Relaxed structures: Fm-3m Al(100) on Pca21 CoAsS(010)

4 cells of Al(100) on 1 of CoAsS(010), with [01-1] along [001]; the film is strained by −1.5% and −1.5% in the plane and +1.8% along its normal. The learned potential PET-MAD placed the film on the substrate, for up to three pairs of terminations. DFT then relaxed up to 6 Å on each side of the interface, with the rest of the substrate held and the rest of the film rigid, and the same atoms of each slab alone.

The interface (24 Al, 16 As, 16 Co and 16 S atoms), relaxed in r2SCAN+rVV10:
72
Lattice="5.5386 0 0 0 5.544 0 0 0 46.08" pbc="T T F"
S 0.743 3.475 6.674
S 3.513 4.838 6.673
Co 2.736 2.874 7.352
Co 5.507 5.437 7.352
As 2.103 0.671 7.862
As 4.87 2.096 7.862
As 2.1 3.445 9.424
As 4.869 4.868 9.425
Co 2.765 0.044 10.123
Co 5.533 2.726 10.123
S 0.677 0.662 10.714
S 3.446 2.109 10.716
S 0.666 3.426 12.165
S 3.435 4.89 12.165
Co 2.772 2.801 12.777
Co 0.003 5.515 12.777
As 2.119 0.664 13.494
As 4.888 2.108 13.494
As 2.119 3.436 14.94
As 4.888 4.88 14.94
Co 2.772 0.029 15.658
Co 0.003 2.743 15.658
S 0.666 0.654 16.269
S 3.435 2.118 16.269
S 0.666 3.426 17.716
S 3.435 4.89 17.716
Co 2.772 2.801 18.327
Co 0.003 5.515 18.327
As 2.119 0.664 19.044
As 4.888 2.108 19.044
As 2.119 3.436 20.49
As 4.888 4.88 20.49
Co 2.772 0.029 21.208
Co 0.003 2.743 21.208
S 0.666 0.654 21.819
S 3.435 2.118 21.819
S 0.674 3.426 23.263
S 3.443 4.888 23.262
Co 2.773 2.81 23.877
Co 0.004 5.504 23.876
As 2.123 0.673 24.563
As 4.893 2.097 24.563
As 2.106 3.485 26.093
As 4.875 4.829 26.093
Co 2.788 0.06 26.741
Co 0.018 2.71 26.741
S 0.753 0.704 27.256
S 3.522 2.066 27.256
Al 0.387 2.865 29.247
Al 3.156 5.436 29.246
Al 3.128 2.766 29.411
Al 0.359 5.535 29.408
Al 1.754 1.376 31.259
Al 4.523 1.38 31.259
Al 4.513 4.145 31.326
Al 1.743 4.156 31.326
Al 3.142 0.011 33.379
Al 0.372 2.744 33.379
Al 3.138 2.771 33.362
Al 0.368 5.528 33.363
Al 1.755 1.378 35.412
Al 4.524 1.378 35.412
Al 1.755 4.15 35.412
Al 4.524 4.15 35.412
Al 0.368 2.763 37.452
Al 3.137 2.763 37.452
Al 0.368 5.535 37.452
Al 3.137 5.535 37.452
Al 1.753 1.375 39.504
Al 4.523 1.375 39.504
Al 1.753 4.147 39.504
Al 4.523 4.147 39.504

The slab of Pca21 CoAsS(010) alone (16 As, 16 Co and 16 S atoms), relaxed in r2SCAN+rVV10:
48
Lattice="5.5386 0 0 0 5.544 0 0 0 34.56" pbc="T T F"
S 0.743 3.475 6.963
S 3.513 4.838 6.962
Co 2.736 2.874 7.641
Co 5.507 5.437 7.641
As 2.103 0.671 8.151
As 4.87 2.096 8.151
As 2.1 3.445 9.713
As 4.869 4.868 9.714
Co 2.765 0.044 10.413
Co 5.533 2.726 10.412
S 0.677 0.662 11.004
S 3.446 2.109 11.005
S 0.666 3.426 12.455
S 3.435 4.89 12.455
Co 2.772 2.801 13.066
Co 0.003 5.515 13.066
As 2.119 0.664 13.784
As 4.888 2.108 13.784
As 2.119 3.436 15.229
As 4.888 4.88 15.229
Co 2.772 0.029 15.947
Co 0.003 2.743 15.947
S 0.666 0.654 16.558
S 3.435 2.118 16.558
S 0.666 3.426 18.005
S 3.435 4.89 18.005
Co 2.772 2.801 18.616
Co 0.003 5.515 18.616
As 2.119 0.664 19.334
As 4.888 2.108 19.334
As 2.119 3.436 20.779
As 4.888 4.88 20.779
Co 2.772 0.029 21.497
Co 0.003 2.743 21.497
S 0.666 0.654 22.108
S 3.435 2.118 22.108
S 0.668 3.429 23.559
S 3.437 4.886 23.559
Co 2.769 2.811 24.178
Co 5.538 5.504 24.178
As 2.103 0.668 24.862
As 4.872 2.103 24.862
As 2.143 3.434 26.408
As 4.913 4.88 26.408
Co 2.771 0.092 26.932
Co 0.001 2.678 26.932
S 0.789 0.699 27.62
S 3.557 2.072 27.62

The strained slab of Fm-3m Al(100) alone (24 Al atoms), relaxed in r2SCAN+rVV10:
24
Lattice="5.5386 0 0 0 5.544 0 0 0 24" pbc="T T F"
Al 0.364 2.762 6.869
Al 3.134 2.762 6.869
Al 0.364 5.534 6.869
Al 3.134 5.534 6.869
Al 1.749 1.376 8.896
Al 4.518 1.376 8.896
Al 1.749 4.148 8.896
Al 4.518 4.148 8.896
Al 0.365 2.762 10.973
Al 3.134 2.762 10.973
Al 0.365 5.534 10.973
Al 3.134 5.534 10.973
Al 1.75 1.377 13.019
Al 4.519 1.377 13.019
Al 1.75 4.149 13.019
Al 4.519 4.149 13.019
Al 0.363 2.761 15.058
Al 3.132 2.761 15.058
Al 0.363 5.534 15.058
Al 3.132 5.534 15.058
Al 1.748 1.374 17.11
Al 4.518 1.374 17.11
Al 1.748 4.146 17.11
Al 4.518 4.146 17.11
